Relaxed surfaces of BaCa2Zn4N4O (R-3m)

Miller indices refer to the conventional cell with roughly a = 3.5 Å, c = 45.9 Å. A slab's termination, or an adsorbate's site, needn't be the most stable one. Unless it was free, the lattice is the bulk crystal's, which may come from another functional.

A (0001) slab (1 Ba, 2 Ca, 4 N, 1 O and 4 Zn atoms), relaxed in r2SCAN with the first 5 atoms held:
12
Lattice="3.492 0 0 -1.746 3.0242 0 0 0 29.4745" pbc="T T F"
Ca 1.746 1.008 12.77
N 0 2.016 14.32
Zn 0 0 14.915
Zn 0 2.016 16.544
N 0 0 17.112
Zn 0 0 7.967
N 1.746 1.008 8.469
Ca 0 2.016 10.047
O 0 0 11.408
Ba 1.746 1.008 19.063
N 0 2.016 21.038
Zn 0 0 21.521

A (01-18) slab (4 Ba, 8 Ca, 16 N, 4 O and 16 Zn atoms), relaxed in r2SCAN:
48
Lattice="3.492 0 0 0 17.2977 0 0 0 25.9064" pbc="T T F"
Zn 0 6.052 8.258
Ba 1.746 10.189 8.352
N 1.746 5.077 8.565
Zn 1.746 13.357 8.686
Ca 0 3.182 8.778
N 0 12.335 8.807
N 0 8.052 8.923
O 1.746 1.543 9.06
Ca 0 17.154 9.221
N 1.746 15.29 9.456
Zn 1.746 7.199 9.648
Zn 0 14.446 10.118
Zn 1.746 4.711 10.622
Zn 0 11.916 10.858
N 0 3.711 11.206
Ca 1.746 1.862 11.39
N 1.746 11.04 11.533
O 0 0.156 11.599
N 1.746 6.632 11.642
Ba 0 8.921 11.576
Ca 1.746 15.808 11.922
N 0 13.958 12.085
Zn 0 5.69 12.254
Zn 1.746 12.938 12.599
Zn 0 3.329 13.308
Zn 1.746 10.577 13.652
N 1.746 2.308 13.822
Ca 0 0.458 13.984
Ba 1.746 7.346 14.331
N 0 9.635 14.265
O 1.746 16.11 14.307
N 0 5.227 14.373
Ca 0 14.405 14.516
N 1.746 12.555 14.7
Zn 1.746 4.351 15.049
Zn 0 11.555 15.284
Zn 1.746 1.821 15.788
Zn 0 9.068 16.258
N 0 0.976 16.45
Ca 1.746 16.411 16.686
O 0 14.723 16.847
N 1.746 8.214 16.983
N 1.746 3.932 17.099
Ca 1.746 13.085 17.128
Zn 0 2.909 17.221
N 0 11.19 17.342
Ba 0 6.077 17.554
Zn 1.746 10.215 17.648

A (01-12) slab (4 Ba, 8 Ca, 16 N, 4 O and 16 Zn atoms), relaxed in r2SCAN with the first 22 atoms held:
48
Lattice="3.492 0 0 0 15.435 0 0 0 29.875" pbc="T T F"
Zn 0 11.888 12.11
Ca 1.746 8.015 12.617
N 0 0.877 12.693
Zn 0 3.055 12.98
O 0 6.532 13.438
Ba 1.746 14.25 13.438
Zn 0 10.01 13.897
N 0 12.188 14.183
Ca 1.746 5.05 14.26
Zn 0 1.177 14.766
N 1.746 9.288 14.818
N 0 3.382 15.057
Zn 1.746 11.493 15.109
Ca 0 7.62 15.615
N 1.746 0.482 15.692
Zn 1.746 2.66 15.978
O 1.746 6.137 16.437
Ba 0 13.855 16.437
Zn 1.746 9.615 16.895
N 1.746 11.793 17.182
Ca 0 4.655 17.258
Zn 1.746 0.782 17.765
Zn 1.746 12.392 6.946
N 0 12.394 7.415
Zn 0 10.567 8.281
N 1.746 9.771 8.871
Ba 0 13.78 9.733
Ca 0 8.23 9.753
O 1.746 6.825 10.617
Zn 1.746 10.456 10.781
N 1.746 12.617 11.167
Ca 0 5.356 11.306
N 0 9.723 11.808
Zn 1.746 1.644 12.032
N 1.746 3.702 12.104
N 0 8.968 17.771
Zn 0 11.026 17.843
N 1.746 2.947 18.067
Ca 1.746 7.314 18.569
N 0 0.053 18.708
Zn 0 2.214 19.094
O 0 5.845 19.258
Ca 1.746 4.44 20.122
Ba 1.746 14.325 20.142
N 0 2.899 21.004
Zn 1.746 2.103 21.594
N 1.746 0.276 22.46
Zn 0 0.278 22.929

A (0 1 -1 11) slab (5 Ba, 10 Ca, 20 N, 5 O and 20 Zn atoms), relaxed in r2SCAN with the first 24 atoms held:
60
Lattice="3.492 0 0 1.746 18.898 0 0 0 27.5367" pbc="T T F"
N 3.492 2.534 11.638
Zn 1.746 7.922 11.807
Ba 1.746 4.702 11.964
Zn 1.746 1.482 12.121
N 3.492 6.87 12.29
Zn 3.492 17.879 12.798
N 1.746 9.723 13.112
Ca 3.492 11.569 13.205
O 1.746 13.264 13.188
Ca 3.492 14.958 13.171
N 1.746 16.805 13.265
Zn 3.492 8.649 13.579
N 1.746 0.76 14.087
Zn 3.492 6.148 14.256
Ba 3.492 2.928 14.413
Zn 1.746 18.606 14.569
N 1.746 5.096 14.739
Zn 1.746 16.104 15.247
N 3.492 7.948 15.561
O 3.492 11.489 15.637
Ca 1.746 13.184 15.62
Ca 1.746 9.795 15.654
N 3.492 15.031 15.713
Zn 1.746 6.875 16.028
Zn 1.746 2.411 8.231
Ca 3.492 15.044 8.306
Ca 3.492 18.386 8.333
N 3.492 1.427 8.408
N 1.746 13.283 8.437
O 1.746 16.789 8.404
Zn 3.492 12.323 8.689
Ba 3.492 6.429 8.943
N 1.746 4.305 9.187
N 1.746 8.501 9.74
Zn 3.492 9.45 9.678
Zn 3.492 3.343 9.756
Zn 3.492 0.736 10.377
N 3.492 11.346 10.609
Ca 1.746 16.692 10.737
Ca 1.746 13.368 10.783
O 3.492 15.017 10.782
N 3.492 18.572 10.813
Zn 1.746 10.464 11.188
N 1.746 17.844 16.58
Zn 1.746 4.299 16.717
Ba 1.746 0.982 16.892
Zn 3.492 16.848 17.145
N 3.492 3.456 17.389
Zn 3.492 14.284 17.592
N 1.746 6.321 18.024
O 1.746 9.804 17.988
Ca 3.492 8.191 18.066
Ca 3.492 11.501 18.076
N 1.746 13.304 18.095
Zn 3.492 5.343 18.237
Zn 3.492 2.296 19.15
Zn 1.746 15.113 19.147
N 3.492 16.098 19.1
N 1.746 1.291 19.504
Ba 1.746 18.199 19.977
